Relaxed structures: Fm-3m Li2Se(111) on Fm-3m Li2S(111)

1 cell of Li2Se(111) on 1 of Li2S(111), with [01-1] along [10-1]; the film is strained by −4.9% and −4.9% in the plane and +2.1% along its normal. The learned potential PET-MAD placed the film on the substrate, for up to three pairs of terminations. DFT then relaxed up to 6 Å on each side of the interface, with the rest of the substrate held and the rest of the film rigid, and the same atoms of each slab alone.

The interface (24 Li, 6 S and 6 Se atoms), relaxed in r2SCAN+rVV10:
36
Lattice="4.0021 0 0 -2.001 3.4659 0 0 0 51.84" pbc="T T F"
Li 0.004 0.002 6.615
S 2.005 1.157 7.276
Li 0.004 2.313 8.121
Li 2.002 1.155 9.732
S 0.001 2.311 10.56
Li 0 0 11.36
Li 0 2.311 12.994
S 0 0 13.811
Li 2.001 1.155 14.628
Li 0 0 16.262
S 2.001 1.155 17.078
Li 0 2.311 17.895
Li 2.001 1.155 19.529
S -0.001 2.309 20.333
Li 1.999 3.463 21.147
Li -0.005 2.304 22.775
S 1.995 3.458 23.583
Li 1.995 1.146 24.387
Li 1.991 3.454 26.036
Se 1.99 1.143 26.955
Li -0.012 2.299 27.869
Li 1.987 1.141 29.545
Se -0.014 2.296 30.456
Li 1.986 3.451 31.371
Li -0.015 2.296 33.062
Se 1.986 3.45 33.972
Li 1.986 1.14 34.882
Li 1.987 3.451 36.573
Se 1.986 1.14 37.483
Li -0.015 2.295 38.393
Li 1.987 1.14 40.084
Se -0.015 2.293 40.975
Li 1.988 3.45 41.894
Li -0.015 2.303 43.559
Se 1.988 3.454 44.51
Li 1.988 1.144 45.287

The strained slab of Fm-3m Li2Se(111) alone (12 Li and 6 Se atoms), relaxed in r2SCAN+rVV10:
18
Lattice="4.0021 0 0 -2.001 3.4659 0 0 0 33.6" pbc="T T F"
Li 1.989 3.446 7.247
Se 1.988 1.136 8.018
Li -0.014 2.291 8.968
Li 1.984 1.131 10.626
Se -0.018 2.29 11.546
Li 1.983 3.448 12.437
Li -0.018 2.293 14.129
Se 1.983 3.447 15.038
Li 1.983 1.137 15.948
Li 1.983 3.448 17.639
Se 1.983 1.137 18.549
Li -0.018 2.292 19.459
Li 1.983 1.137 21.15
Se -0.018 2.291 22.041
Li 1.984 3.447 22.96
Li -0.018 2.3 24.625
Se 1.985 3.451 25.576
Li 1.985 1.141 26.353
